Relaxed surfaces of InGaN2 (Pmc21)

Miller indices refer to the conventional cell with roughly a = 3.4 Å, b = 5.9 Å, c = 5.5 Å. A slab's termination, or an adsorbate's site, needn't be the most stable one. Unless it was free, the lattice is the bulk crystal's, which may come from another functional.

A (130) slab (14 Ga, 14 In and 28 N atoms), relaxed in r2SCAN:
56
Lattice="5.4524 0 0 0 11.6146 0 0 0 24.6953" pbc="T T F"
N 4.637 0.456 7.149
N 2.134 2.329 7.259
In 0.071 2.308 7.353
N 4.898 6.22 7.372
N 1.908 8.321 7.357
Ga 2.853 0.636 7.536
In 2.848 6.479 7.45
Ga 0.129 7.949 7.611
N 4.657 9.103 8.824
In 5.444 11.089 8.837
Ga 2.708 9.182 8.876
N 2.153 11.056 8.888
In 2.712 3.428 8.996
Ga 5.444 5.304 9
N 4.876 3.436 9.075
N 1.94 5.408 9.074
N 4.667 6.237 10.551
Ga 2.719 6.293 10.637
N 2.161 8.2 10.561
In 2.721 0.518 10.712
N 4.896 0.513 10.718
Ga 5.449 2.422 10.693
In 5.436 8.228 10.656
N 1.939 2.502 10.789
N 4.662 3.332 12.22
N 2.153 5.29 12.248
Ga 2.716 3.386 12.327
In 5.431 5.321 12.317
In 2.705 9.245 12.378
N 4.879 9.276 12.447
Ga 5.442 11.18 12.368
N 1.935 11.234 12.475
N 4.666 0.449 13.907
Ga 2.722 0.53 14.003
N 2.169 2.439 13.978
In 5.447 2.434 13.983
In 2.71 6.338 14.04
N 4.887 6.366 14.134
N 1.941 8.33 14.144
Ga 5.445 8.273 14.058
N 4.666 9.159 15.621
N 2.15 11.13 15.62
Ga 2.717 9.262 15.696
In 5.438 11.138 15.699
N 4.879 3.51 15.808
Ga 5.434 5.385 15.82
In 2.718 3.478 15.858
N 1.931 5.463 15.871
Ga 2.856 6.617 17.085
Ga 0.127 2.315 17.16
In 0.122 8.088 17.245
In 2.797 0.643 17.342
N 4.635 6.245 17.338
N 2.172 8.347 17.323
N 4.86 0.622 17.436
N 1.911 2.495 17.546

A (100) slab (16 Ga, 16 In and 32 N atoms), relaxed in r2SCAN:
64
Lattice="5.4524 0 0 0 11.7102 0 0 0 27.7144" pbc="T T F"
N 1.908 7.933 7.096
N 4.634 9.632 7.096
Ga 0.111 8.074 7.431
Ga 2.837 9.492 7.431
In 2.7 6.767 8.69
In 5.426 10.799 8.69
N 4.865 6.896 8.804
N 2.138 10.67 8.804
In 2.825 0.976 8.986
N 4.884 1.097 8.952
N 2.158 4.758 8.952
In 0.099 4.879 8.986
N 1.954 7.935 10.431
N 4.68 9.63 10.431
Ga 5.436 1.975 10.549
N 1.931 2.089 10.532
N 4.657 3.766 10.532
Ga 2.71 3.88 10.549
Ga 0.007 7.861 10.499
Ga 2.733 9.705 10.499
In 2.713 6.859 12.113
N 4.892 6.926 12.141
N 2.166 10.64 12.141
In 5.439 10.706 12.113
In 2.722 1.022 12.238
In 5.448 4.833 12.238
N 4.894 1.089 12.251
N 2.168 4.766 12.251
Ga 0.001 7.844 13.806
N 1.949 7.941 13.804
N 4.675 9.624 13.804
Ga 2.727 9.721 13.806
Ga 0.001 1.989 13.909
N 1.949 2.086 13.91
N 4.675 3.769 13.91
Ga 2.727 3.866 13.909
In 2.722 6.877 15.476
N 4.894 6.944 15.463
N 2.168 10.621 15.463
In 5.448 10.688 15.476
In 2.713 1.004 15.601
N 4.892 1.071 15.573
N 2.166 4.784 15.573
In 5.439 4.851 15.601
Ga 0.007 2.005 17.215
Ga 2.733 3.85 17.215
Ga 5.436 7.83 17.166
N 1.931 7.944 17.183
N 4.657 9.621 17.183
Ga 2.71 9.735 17.166
N 1.954 2.08 17.284
N 4.68 3.775 17.284
In 2.825 6.831 18.728
In 0.099 10.735 18.728
N 4.884 6.952 18.762
N 2.158 10.613 18.762
N 4.865 1.04 18.91
N 2.138 4.815 18.91
In 2.7 0.911 19.024
In 5.426 4.944 19.024
Ga 0.111 2.219 20.284
Ga 2.837 3.636 20.284
N 1.908 2.078 20.619
N 4.634 3.777 20.619
